Relaxed crystal structures

(BCl3)(BI3) (P-6), relaxed in r2SCAN+rVV10:
{"group": "P-6", "cell": {"a": 6.889, "c": 6.662}, "sites": [["B", "1c", "1/3", "2/3", 0], ["B", "1f", "2/3", "1/3", 0.5], ["I", "3j", 0.039, 0.3477, 0], ["Cl", "3k", 0.9092, 0.5956, 0.5]]}

SiICl (P21/m), relaxed in r2SCAN+rVV10:
{"group": "P2_1/m", "cell": {"a": 7.169, "b": 4.035, "c": 6.884, "beta": 102.44}, "sites": [["Si", "2e", 0.0822, 0.25, 0.9827], ["I", "2e", 0.3781, 0.25, 0.238], ["Cl", "2e", 0.1366, 0.25, 0.7015]]}

SiCl2 (P21/m), relaxed in r2SCAN+rVV10:
{"group": "P2_1/m", "cell": {"a": 6.54, "b": 3.947, "c": 6.59, "beta": 96.32}, "sites": [["Si", "2e", 0.0927, 0.25, 0.9781], ["Cl", "2e", 0.3483, 0.25, 0.1885], ["Cl", "2e", 0.1754, 0.25, 0.6872]]}

BeICl (C2/m), relaxed in r2SCAN+rVV10:
{"group": "C2/m", "cell": {"a": 7.789, "b": 8.365, "c": 5.579, "beta": 91.14}, "sites": [["Be", "4i", 0.0001, 0, 0.2323], ["I", "4i", 0.244, 0, 0.5069], ["Cl", "4g", 0, 0.1865, 0]]}

BeICl (Pbam), relaxed in r2SCAN+rVV10:
{"group": "Pbam", "cell": {"a": 9.931, "b": 6.457, "c": 5.635}, "sites": [["Be", "4e", 0, 0, 0.268], ["I", "4g", 0.1181, 0.2293, 0], ["Cl", "4h", 0.8789, 0.152, 0.5]]}

BeICl (P42/nmc), relaxed in r2SCAN+rVV10:
{"group": "P4_2/nmc", "origin": 1, "cell": {"a": 7.778, "c": 10.505}, "sites": [["Be", "8g", 0, 0.231, 0.1049], ["I", "4c", 0, 0, 0.2615], ["I", "4d", 0, 0.5, 0.2252], ["Cl", "8f", 0.2188, 0.2188, 0]]}

BeICl (C2/c), relaxed in r2SCAN+rVV10:
{"group": "C2/c", "cell": {"a": 10.647, "b": 10.646, "c": 12.591, "beta": 102}, "sites": [["Be", "8f", 0.1396, 0.9294, 0.8404], ["Be", "8f", 0.9058, 0.6955, 0.8409], ["I", "8f", 0.0564, 0.8118, 0.9747], ["I", "8f", 0.2999, 0.0623, 0.9508], ["Cl", "4e", 0, 0.0372, 0.75], ["Cl", "4e", 0, 0.5874, 0.75], ["Cl", "8f", 0.2246, 0.8134, 0.7485]]}

ZnICl (P42/nmc), relaxed in rev-vdW-DF2:
{"group": "P4_2/nmc", "origin": 1, "cell": {"a": 8.321, "c": 10.699}, "sites": [["Zn", "8g", 0, 0.2369, 0.1227], ["I", "4c", 0, 0, 0.2836], ["I", "4d", 0, 0.5, 0.2567], ["Cl", "8f", 0.2287, 0.2287, 0]]}

BeICl (I212121), relaxed in rev-vdW-DF2:
{"group": "I2_12_12_1", "cell": {"a": 6.061, "b": 5.465, "c": 9.729}, "sites": [["Be", "4c", 0, 0.25, 0.1385], ["I", "4b", 0.25, 0.4905, 0], ["Cl", "4a", 0.1774, 0, 0.25]]}

BeICl (C2/c), relaxed in rev-vdW-DF2:
{"group": "C2/c", "cell": {"a": 10.637, "b": 10.64, "c": 12.523, "beta": 102}, "sites": [["Be", "8f", 0.1401, 0.929, 0.8407], ["Be", "8f", 0.9059, 0.6947, 0.8418], ["I", "8f", 0.0568, 0.8114, 0.9761], ["I", "8f", 0.3002, 0.0618, 0.953], ["Cl", "4e", 0, 0.0377, 0.75], ["Cl", "4e", 0, 0.5857, 0.75], ["Cl", "8f", 0.2257, 0.8129, 0.7481]]}

BeICl (Immm), relaxed in rev-vdW-DF2:
{"group": "Immm", "cell": {"a": 3.803, "b": 11.846, "c": 7.892}, "sites": [["Be", "4g", 0, 0.1109, 0], ["I", "4h", 0, 0.2623, 0.5], ["Cl", "4i", 0, 0, 0.1967]]}

BeICl (Cmmm), relaxed in rev-vdW-DF2:
{"group": "Cmmm", "cell": {"a": 9.92, "b": 8.74, "c": 3.803}, "sites": [["Be", "4g", 0.1326, 0, 0], ["I", "4h", 0.2839, 0, 0.5], ["Cl", "4i", 0, 0.1775, 0]]}

BeICl (Cmmm), relaxed in r2SCAN+rVV10:
{"group": "Cmmm", "cell": {"a": 9.925, "b": 8.762, "c": 3.802}, "sites": [["Be", "4g", 0.1319, 0, 0], ["I", "4h", 0.2827, 0, 0.5], ["Cl", "4i", 0, 0.1766, 0]]}

BeICl (I41/acd), relaxed in r2SCAN+rVV10:
{"group": "I4_1/acd", "origin": 2, "cell": {"a": 11.734, "c": 18.744}, "sites": [["Be", "32g", 0.3823, 0.3445, 0.0653], ["I", "16d", 0, 0.25, 0.0214], ["I", "16e", 0.2841, 0, 0.25], ["Cl", "32g", 0.4791, 0.4532, 0.1246]]}

BeICl (Pna21), relaxed in r2SCAN+rVV10:
{"group": "Pna2_1", "cell": {"a": 6.946, "b": 7.934, "c": 5.846}, "sites": [["Be", "4a", 0.0519, 0.1123, 0.342], ["Cl", "4a", 0.0479, 0.1009, -0.0068], ["I", "4a", 0.8825, 0.3605, 0.473]]}
